Relaxed point defects in GaRhSc2 (Fm-3m)

Each is one defect in a periodic cell, named by the atoms that it adds and removes. Nearby atoms may have rearranged, and its site needn't be the most stable one. Unless it was free, the lattice is the bulk crystal's, which may come from another functional.

One Ga vacancy (Ga11Rh12Sc24), relaxed in r2SCAN:
47
Lattice="0 6.5624 -6.5624 0 -6.5624 -6.5624 -9.8436 0 9.8436" pbc="T T T"
Rh -0.003 0 -9.804
Sc -1.648 -1.646 -8.218
Sc -1.648 1.646 -8.218
Ga -3.24 -3.299 -6.561
Rh 0 -3.24 -6.562
Rh -3.31 0 -6.565
Ga 0 0 -6.562
Rh 0 3.24 -6.562
Ga -3.24 3.299 -6.561
Ga -6.55 0 -6.544
Sc -1.584 -4.98 -4.973
Sc -1.584 4.98 -4.973
Sc -4.922 -1.656 -4.925
Sc -1.646 -1.642 -4.904
Sc -1.646 1.642 -4.904
Sc -4.922 1.656 -4.925
Rh -3.226 -3.283 -3.283
Ga 0 -3.281 -3.281
Rh -6.509 0 -3.278
Ga -3.311 0 -3.259
Rh -3.226 3.283 -3.283
Ga 0 3.281 -3.281
Sc -8.263 -1.58 -1.69
Sc -8.263 1.58 -1.69
Sc -4.922 -4.911 -1.641
Sc -4.922 -1.664 -1.641
Sc -1.581 -1.58 -1.591
Sc -1.581 1.58 -1.591
Sc -4.922 1.664 -1.641
Sc -4.922 4.911 -1.641
Rh -6.618 -3.283 0.002
Ga -6.533 0 -0.022
Rh -3.335 0 -0.003
Rh -6.618 3.283 0.002
Sc -4.922 -1.656 1.644
Sc -8.197 -1.642 1.623
Sc -8.197 1.642 1.623
Sc -4.922 1.656 1.644
Sc -8.26 -4.98 1.691
Sc -8.26 4.98 1.691
Ga -6.604 -3.299 3.28
Rh -6.534 0 3.283
Ga -3.294 0 3.262
Ga -6.604 3.299 3.28
Sc -8.196 -1.646 4.937
Sc -8.196 1.646 4.937
Rh -9.84 0 6.523
